Relaxed structures from a DFT study of interstitial H in amorphous In-Zn oxide (In:Zn = 1:3)

They can include metastable forms and reference structures, such as a clean host or a free molecule. Learned potentials proposed many of the starting structures, and made any amorphous part.

A periodic cell (HIn18O81Zn54, charge -1), relaxed in r2SCAN:
154
Lattice="12.3602 0 0 0 12.3602 0 0 0 12.3602" pbc="T T T"
O 11.179 9.953 0.105
O 5.069 6.728 0.255
O 1.081 7.887 0.408
Zn 3.578 1.533 0.518
Zn 0.73 9.869 0.457
O 2.884 4.837 0.7
H 6.155 9.596 0.699
O 11.475 3.26 0.944
In 1.171 3.613 0.894
O 6.817 4.274 0.879
O 6.59 0.861 1.018
O 1.559 1.436 1.031
Zn 8.804 3.964 1.038
Zn 11.606 7.022 1.007
O 3.922 11.911 0.981
Zn 2.171 6.525 1.312
O 10.325 12.208 1.443
O 9.693 5.6 1.51
O 8.805 8.608 1.463
Zn 8.418 0.29 1.579
Zn 3.498 9.302 1.68
Zn 6.314 2.638 1.805
Zn 5.936 5.87 1.754
Zn 10.866 1.664 1.872
Zn 10.303 9.889 1.865
Zn 2.191 12.099 1.915
O 4.409 2.24 2.015
O 8.922 2.248 1.98
O 0.344 5.587 1.955
O 1.669 10.251 2.146
Zn 3.675 3.953 2.378
Zn 11.045 4.57 2.434
In 6.959 9.233 2.356
O 11.476 8.252 2.539
In 5.442 12.086 2.462
Zn 8.916 6.929 2.583
O 2.839 7.674 2.717
O 7.463 11.346 2.686
O 4.927 9.954 2.832
O 6.956 7.107 2.867
Zn 1.022 8.5 2.932
O 1.852 3.612 2.964
O 4.791 5.166 3.312
O 11.847 1.67 3.593
Zn 1.416 1.932 3.726
O 2.335 0.239 3.771
O 6.597 2.361 3.826
Zn 1.215 5.281 3.764
O 10.145 10.522 3.755
In 8.607 2.574 4.048
O 10.085 3.948 4.037
Zn 11.03 12.276 4.092
Zn 3.925 6.705 4.17
O 9.456 7.066 4.504
Zn 1.533 10.891 4.482
Zn 8.316 11.144 4.471
O 9.318 0.712 4.637
Zn 5.626 3.947 4.631
In 10.815 8.691 4.551
O 7.229 9.343 4.553
O 5.181 12.166 4.59
O 0.518 9.063 4.781
In 5.147 9.916 4.956
Zn 3.574 0.916 5.112
Zn 11.648 3.004 5.087
O 12.183 4.889 5.059
O 2.22 6.229 5.125
In 7.226 7.249 5.073
O 7.089 5.103 5.175
Zn 10.329 5.498 5.212
O 2.997 9.827 5.244
O 5.109 7.698 5.375
O 0.081 11.88 5.446
Zn 2.019 8.094 5.598
O 1.671 2.52 5.725
O 4.607 2.57 5.689
In 6.375 1.125 5.778
O 7.576 11.693 6.253
O 7.953 2.454 6.465
O 10.201 9.271 6.502
Zn 9.513 1.142 6.556
Zn 0.665 5.642 6.583
Zn 11.616 10.607 6.682
O 2.843 0.099 6.771
In 0.831 0.956 6.808
O 11.316 2.193 6.858
In 3.112 3.56 6.907
In 7.949 4.778 6.986
O 9.994 4.996 7.09
O 8.045 7.029 7.144
O 12.036 7.184 7.109
O 5.052 9.963 7.127
Zn 8.892 10.511 7.246
O 4.211 5.267 7.347
Zn 4.849 7.898 7.303
In 2.982 10.356 7.307
Zn 10.094 7.385 7.353
O 10.277 11.928 7.432
O 2.707 8.065 7.558
O 0.865 10.255 7.686
O 5.879 0.755 7.904
Zn 6.36 11.182 7.885
O 1.55 4.734 8.006
Zn 10.652 3.534 8.191
Zn 0.739 8.302 8.155
Zn 3.967 0.555 8.345
Zn 2.88 6.254 8.388
Zn 7.281 2.144 8.497
O 3.365 2.406 8.672
O 7.072 4.149 8.717
O 7.717 9.997 8.677
Zn 5.461 5.3 8.784
O 0.651 0.764 8.942
O 5.604 7.24 8.916
O 9.354 1.994 8.95
In 10.853 0.52 9.171
In 7.613 7.817 9.158
O 9.843 7.788 9.256
O 3.088 11.268 9.263
In 0.962 11.009 9.659
O 11.277 4.541 9.805
Zn 0.938 4.822 9.878
Zn 1.942 1.985 9.964
O 0.756 8.829 10.035
O 11.176 10.957 9.998
Zn 4.718 2.577 10.152
Zn 10.042 5.962 10.253
O 2.417 6.22 10.315
O 6.668 2.138 10.49
O 5.047 4.439 10.539
In 11.055 8.89 10.601
Zn 7.519 10.573 10.57
O 5.719 11.387 10.605
O 8.131 6.142 10.726
Zn 8.741 1.669 10.868
O 3.537 1.236 11.018
In 7.14 4.318 11.03
O 1.018 3.266 11.093
Zn 2.187 7.998 11.141
O 7.364 8.715 11.103
O 11.185 1.189 11.198
Zn 11.105 3.247 11.331
In 3.75 11.239 11.296
O 8.532 12.136 11.276
Zn 6.414 0.496 11.541
O 9.072 3.426 11.523
Zn 3.912 5.609 11.556
O 10.604 7.18 11.741
O 1.45 11.396 11.684
Zn 10.381 11.682 11.893
Zn 0.491 0.735 12
Zn 5.565 8.441 11.97
O 3.626 9.185 11.953
Zn 8.643 7.577 12.135

A periodic cell (HIn18O81Zn54, charge -1), relaxed in HSE06:
154
Lattice="12.3602 0 0 0 12.3602 0 0 0 12.3602" pbc="T T T"
O 11.171 9.968 0.092
O 5.053 6.725 0.266
O 1.075 7.896 0.399
Zn 0.724 9.878 0.445
Zn 3.571 1.524 0.525
O 2.854 4.84 0.694
H 6.152 9.573 0.719
O 11.483 3.258 0.942
In 1.168 3.603 0.895
O 6.818 4.27 0.867
O 6.583 0.85 1.038
O 1.557 1.434 1.033
Zn 8.796 3.966 1.028
Zn 11.604 7.038 1.008
O 3.924 11.911 0.99
Zn 2.142 6.525 1.317
O 10.318 12.214 1.436
O 9.685 5.599 1.515
O 8.797 8.605 1.468
Zn 8.416 0.289 1.59
Zn 3.489 9.291 1.677
Zn 6.311 2.634 1.81
Zn 5.937 5.866 1.756
Zn 10.86 1.668 1.879
Zn 10.292 9.892 1.858
Zn 2.201 12.101 1.931
O 4.409 2.276 1.991
O 8.919 2.253 1.983
O 0.334 5.598 1.963
O 1.663 10.258 2.131
Zn 3.659 3.968 2.37
Zn 11.04 4.573 2.425
In 6.956 9.21 2.361
O 11.468 8.271 2.538
In 5.454 12.048 2.453
Zn 8.926 6.933 2.594
O 2.822 7.673 2.716
O 7.463 11.32 2.675
O 4.924 9.944 2.833
O 6.965 7.099 2.875
Zn 1.015 8.525 2.93
O 1.839 3.614 2.956
O 4.787 5.161 3.316
O 11.844 1.674 3.598
Zn 1.41 1.941 3.74
O 2.332 0.248 3.781
O 6.614 2.378 3.837
Zn 1.2 5.272 3.775
O 10.145 10.529 3.759
In 8.614 2.569 4.041
O 10.072 3.949 4.035
Zn 11.028 12.283 4.115
Zn 3.916 6.699 4.168
O 9.473 7.079 4.514
In 10.813 8.708 4.543
O 7.209 9.331 4.55
Zn 1.538 10.904 4.505
Zn 8.31 11.131 4.461
O 9.32 0.728 4.644
Zn 5.636 3.953 4.638
O 5.198 12.165 4.574
O 0.508 9.072 4.78
In 5.133 9.902 4.945
Zn 3.586 0.906 5.118
Zn 11.618 3.002 5.09
O 12.174 4.876 5.066
O 2.207 6.242 5.121
In 7.223 7.251 5.075
O 7.08 5.124 5.207
Zn 10.322 5.493 5.216
O 2.994 9.828 5.254
O 5.109 7.696 5.368
O 0.086 11.893 5.46
Zn 2.004 8.1 5.604
O 1.702 2.511 5.74
O 4.619 2.563 5.695
In 6.38 1.126 5.769
O 7.594 11.694 6.239
O 7.94 2.442 6.475
O 10.213 9.283 6.491
Zn 9.51 1.142 6.568
Zn 0.66 5.636 6.584
Zn 11.627 10.615 6.692
O 2.841 0.088 6.774
In 0.841 0.965 6.808
O 11.329 2.188 6.861
In 3.129 3.543 6.92
In 7.95 4.799 6.998
O 9.981 4.977 7.085
O 8.056 7.039 7.144
O 12.04 7.178 7.128
O 5.041 9.965 7.105
Zn 4.842 7.906 7.297
In 2.984 10.357 7.31
Zn 8.91 10.518 7.262
O 4.208 5.245 7.362
Zn 10.101 7.422 7.361
O 10.286 11.931 7.442
O 2.71 8.06 7.562
O 0.878 10.251 7.69
Zn 6.373 11.168 7.831
O 5.881 0.736 7.886
O 1.554 4.723 8.004
Zn 10.648 3.531 8.194
Zn 0.749 8.304 8.161
Zn 3.974 0.545 8.34
Zn 2.875 6.24 8.386
Zn 7.275 2.147 8.478
O 3.385 2.397 8.672
O 7.076 4.151 8.71
O 7.711 9.995 8.669
Zn 5.47 5.305 8.788
O 0.66 0.758 8.931
O 9.377 1.977 8.941
O 5.625 7.241 8.893
In 10.877 0.516 9.168
In 7.619 7.82 9.156
O 9.843 7.811 9.266
O 3.092 11.255 9.265
In 0.97 11.008 9.653
O 11.278 4.542 9.813
Zn 0.94 4.812 9.877
Zn 1.96 1.984 9.957
O 0.747 8.837 10.037
O 11.192 10.957 9.986
Zn 4.728 2.579 10.158
Zn 10.049 5.976 10.259
O 2.422 6.219 10.315
O 6.679 2.134 10.479
O 5.067 4.439 10.543
In 11.061 8.902 10.603
Zn 7.492 10.57 10.56
O 8.131 6.136 10.712
O 5.706 11.383 10.654
Zn 8.743 1.669 10.838
O 3.55 1.237 11.02
In 7.151 4.316 11.025
O 1.028 3.253 11.094
Zn 2.181 7.997 11.134
O 7.355 8.707 11.094
O 11.192 1.181 11.189
Zn 11.103 3.24 11.33
In 3.744 11.239 11.302
O 8.521 12.136 11.266
O 9.068 3.421 11.517
Zn 6.429 0.502 11.551
Zn 3.913 5.589 11.564
O 10.6 7.202 11.739
O 1.453 11.401 11.666
O 3.621 9.191 11.947
Zn 10.366 11.694 11.887
Zn 0.499 0.735 11.997
Zn 5.554 8.428 11.956
Zn 8.643 7.588 12.126

A periodic cell (HIn18O81Zn54, charge -1), relaxed in r2SCAN:
154
Lattice="12.3602 0 0 0 12.3602 0 0 0 12.3602" pbc="T T T"
O 11.144 9.968 0.091
Zn 3.546 1.557 0.533
O 5.057 6.993 0.464
O 1.072 8.033 0.476
Zn 0.693 10.005 0.512
O 2.833 4.897 0.704
In 1.147 3.618 0.848
O 11.454 3.247 0.943
O 6.798 4.302 0.894
O 6.568 0.863 1.049
O 1.547 1.463 1.033
Zn 11.563 7.065 0.985
O 3.891 11.947 1.002
Zn 8.775 3.941 1.069
Zn 2.024 6.539 1.334
Zn 4.084 8.581 1.354
O 8.791 8.628 1.428
O 9.675 5.58 1.487
O 10.321 12.205 1.468
Zn 8.418 0.298 1.552
Zn 6.287 2.647 1.823
Zn 5.998 5.888 1.799
Zn 10.87 1.656 1.9
O 0.294 5.619 1.947
Zn 10.352 9.924 1.881
Zn 2.175 12.087 1.931
O 8.913 2.24 2.008
O 4.384 2.345 1.977
O 1.133 10.541 2.345
Zn 3.628 4.022 2.389
Zn 11.028 4.558 2.414
In 5.444 11.995 2.415
O 11.445 8.25 2.537
In 7.124 9.204 2.495
Zn 8.993 6.922 2.589
O 5.104 9.767 2.593
O 2.862 7.679 2.683
O 7.487 11.314 2.66
O 1.805 3.652 2.94
O 7.037 7.092 2.923
Zn 1.063 8.614 2.861
O 4.807 5.183 3.313
O 11.866 1.677 3.61
Zn 1.438 1.964 3.723
O 2.386 0.305 3.775
O 6.59 2.342 3.837
Zn 1.164 5.293 3.782
O 10.132 10.501 3.78
O 10.094 3.951 4.032
In 8.605 2.581 4.072
Zn 11.056 12.26 4.067
Zn 3.91 6.692 4.181
Zn 1.503 10.902 4.397
O 9.465 7.063 4.52
Zn 8.343 11.181 4.485
O 5.197 12.086 4.534
O 9.329 0.703 4.605
Zn 5.621 3.936 4.618
In 10.847 8.672 4.558
O 7.236 9.353 4.642
O 0.538 8.997 4.776
In 5.125 9.855 4.904
Zn 3.606 0.92 5.111
Zn 11.649 3 5.097
O 12.186 4.886 5.123
O 2.232 6.197 5.129
In 7.24 7.227 5.117
O 7.08 5.086 5.181
Zn 10.333 5.489 5.222
O 3.006 9.838 5.175
O 5.113 7.673 5.388
O 0.097 11.871 5.432
Zn 2.019 8.075 5.603
O 4.607 2.579 5.701
In 6.365 1.109 5.754
O 1.669 2.586 5.772
O 7.623 11.727 6.27
O 7.948 2.448 6.442
Zn 9.472 1.076 6.541
O 10.219 9.236 6.515
Zn 0.709 5.61 6.642
Zn 11.64 10.585 6.662
O 2.862 0.115 6.763
In 0.844 0.961 6.78
O 11.28 2.157 6.846
In 3.137 3.619 6.945
In 7.915 4.752 7
O 9.956 4.984 7.08
O 12.06 7.151 7.14
O 5.054 9.942 7.101
O 8.032 7.014 7.162
Zn 10.125 7.339 7.35
Zn 4.8 7.876 7.336
In 2.986 10.371 7.263
Zn 8.925 10.486 7.267
O 4.222 5.342 7.437
O 10.301 11.896 7.407
O 2.719 8.067 7.536
O 0.885 10.246 7.668
Zn 6.369 11.16 7.84
O 5.865 0.731 7.87
Zn 10.545 3.458 8.146
O 1.583 4.808 8.156
Zn 0.757 8.298 8.159
Zn 3.964 0.558 8.364
Zn 7.233 2.111 8.49
Zn 2.874 6.283 8.578
O 3.399 2.431 8.679
O 7.021 4.138 8.725
O 7.735 10.02 8.705
O 0.653 0.766 8.913
O 9.272 1.893 8.935
Zn 5.452 5.361 8.889
O 5.664 7.353 9.023
In 10.862 0.504 9.141
In 7.702 7.861 9.148
O 3.092 11.274 9.247
O 9.865 7.775 9.251
In 0.97 11.017 9.642
O 11.047 4.399 9.773
Zn 1.937 2.022 9.926
Zn 0.646 4.872 9.927
O 0.747 8.857 10.029
O 11.18 10.947 9.973
Zn 4.697 2.617 10.195
Zn 10.039 5.959 10.293
O 3.338 6.82 10.364
O 6.638 2.129 10.483
O 5.086 4.469 10.642
In 11.066 8.892 10.609
Zn 7.436 10.554 10.621
O 5.688 11.429 10.618
O 8.098 6.142 10.722
H 0.724 6.173 10.812
Zn 8.709 1.593 10.853
O 3.519 1.259 11.024
In 7.18 4.273 11.024
Zn 5.189 8.036 10.997
O 0.931 3.196 11.067
O 7.167 8.698 11.133
O 11.149 1.144 11.185
Zn 2.116 8.034 11.171
Zn 11.039 3.185 11.343
In 3.726 11.259 11.31
O 8.481 12.089 11.363
Zn 6.37 0.526 11.568
O 9.018 3.335 11.571
Zn 4.027 5.628 11.749
O 1.451 11.426 11.675
O 10.504 7.224 11.761
O 3.728 9.204 11.832
Zn 10.37 11.688 11.896
Zn 0.506 0.795 11.965
Zn 8.52 7.597 12.114

A periodic cell (HIn18O81Zn54, charge -1), relaxed in HSE06:
154
Lattice="12.3602 0 0 0 12.3602 0 0 0 12.3602" pbc="T T T"
O 11.133 9.981 0.08
Zn 3.54 1.54 0.539
O 5.056 6.986 0.466
O 1.071 8.039 0.47
Zn 0.683 10.009 0.507
O 2.809 4.897 0.69
O 11.461 3.248 0.944
In 1.145 3.609 0.85
O 6.802 4.301 0.89
O 1.545 1.464 1.03
Zn 11.566 7.074 0.983
O 3.892 11.936 1.013
O 6.563 0.847 1.066
Zn 8.771 3.947 1.061
Zn 2.004 6.535 1.334
Zn 4.081 8.573 1.351
O 8.771 8.626 1.433
O 9.671 5.583 1.497
O 10.311 12.216 1.46
Zn 8.414 0.302 1.574
Zn 6.291 2.64 1.826
Zn 6.002 5.886 1.807
Zn 10.862 1.663 1.909
O 4.392 2.374 1.946
Zn 10.339 9.923 1.874
Zn 2.177 12.093 1.94
O 8.907 2.249 2.016
O 0.288 5.628 1.961
O 1.135 10.545 2.338
Zn 3.62 4.032 2.371
Zn 11.026 4.562 2.411
In 5.452 11.965 2.408
O 11.432 8.263 2.533
In 7.125 9.19 2.516
Zn 9.001 6.927 2.603
O 5.115 9.755 2.593
O 2.853 7.675 2.674
O 7.484 11.295 2.658
O 1.801 3.654 2.932
O 7.044 7.087 2.938
Zn 1.057 8.624 2.854
O 4.802 5.176 3.315
O 11.863 1.683 3.615
Zn 1.432 1.976 3.736
O 2.384 0.316 3.779
O 6.605 2.355 3.849
Zn 1.156 5.282 3.794
O 10.132 10.508 3.781
O 10.08 3.951 4.033
In 8.61 2.575 4.073
Zn 11.058 12.267 4.089
Zn 3.905 6.685 4.18
Zn 1.503 10.908 4.396
O 9.48 7.074 4.533
In 10.845 8.687 4.548
Zn 8.342 11.182 4.478
O 5.208 12.082 4.521
O 9.333 0.716 4.613
Zn 5.627 3.94 4.627
O 7.218 9.345 4.648
O 0.527 9.001 4.769
In 5.114 9.848 4.899
Zn 3.611 0.905 5.119
Zn 11.623 2.998 5.103
O 12.18 4.873 5.128
O 2.221 6.214 5.122
In 7.236 7.231 5.125
O 7.065 5.106 5.215
Zn 10.327 5.483 5.229
O 3.005 9.843 5.179
O 5.112 7.677 5.385
O 0.106 11.88 5.443
Zn 2.009 8.085 5.604
In 6.366 1.112 5.748
O 4.616 2.569 5.705
O 1.695 2.576 5.788
O 7.633 11.733 6.257
O 7.936 2.441 6.448
O 10.229 9.25 6.501
Zn 9.469 1.077 6.554
Zn 0.706 5.61 6.642
Zn 11.65 10.592 6.67
O 2.859 0.106 6.769
In 0.851 0.967 6.782
O 11.293 2.151 6.851
In 3.152 3.598 6.958
In 7.912 4.769 7.011
O 9.939 4.965 7.076
O 5.038 9.948 7.084
O 8.037 7.024 7.164
O 12.059 7.149 7.156
Zn 4.794 7.891 7.334
In 2.981 10.374 7.262
Zn 8.937 10.492 7.277
O 4.221 5.313 7.449
Zn 10.129 7.38 7.358
O 10.308 11.898 7.416
O 2.718 8.065 7.536
O 0.895 10.242 7.674
Zn 6.377 11.15 7.794
O 5.868 0.719 7.855
Zn 10.537 3.456 8.149
O 1.587 4.796 8.149
Zn 0.766 8.297 8.166
Zn 3.969 0.548 8.362
Zn 7.231 2.115 8.474
Zn 2.878 6.268 8.572
O 3.416 2.422 8.682
O 7.025 4.141 8.721
O 7.724 10.015 8.69
O 0.66 0.76 8.906
O 9.294 1.877 8.922
Zn 5.458 5.365 8.896
O 5.671 7.354 9.011
In 10.881 0.496 9.139
In 7.7 7.862 9.146
O 9.857 7.799 9.261
O 3.093 11.262 9.251
In 0.977 11.014 9.639
O 11.045 4.399 9.781
Zn 1.953 2.023 9.92
Zn 0.644 4.856 9.922
O 0.74 8.863 10.032
O 11.196 10.944 9.961
Zn 4.708 2.616 10.203
Zn 10.041 5.97 10.295
O 3.342 6.811 10.362
O 6.649 2.125 10.475
O 5.103 4.465 10.648
In 11.072 8.9 10.612
Zn 7.416 10.553 10.6
O 8.099 6.134 10.713
O 5.677 11.424 10.662
Zn 8.712 1.597 10.824
H 0.726 6.182 10.796
O 3.529 1.257 11.026
In 7.187 4.272 11.023
Zn 5.189 8.034 11
O 0.938 3.181 11.073
O 7.172 8.692 11.114
O 11.153 1.137 11.174
Zn 2.118 8.031 11.161
Zn 11.036 3.178 11.344
In 3.722 11.255 11.316
O 8.473 12.092 11.338
Zn 6.39 0.528 11.575
O 9.012 3.332 11.567
Zn 4.027 5.619 11.748
O 1.452 11.428 11.663
O 10.503 7.242 11.758
O 3.727 9.206 11.828
Zn 10.352 11.698 11.892
Zn 0.513 0.796 11.956
Zn 8.522 7.604 12.105
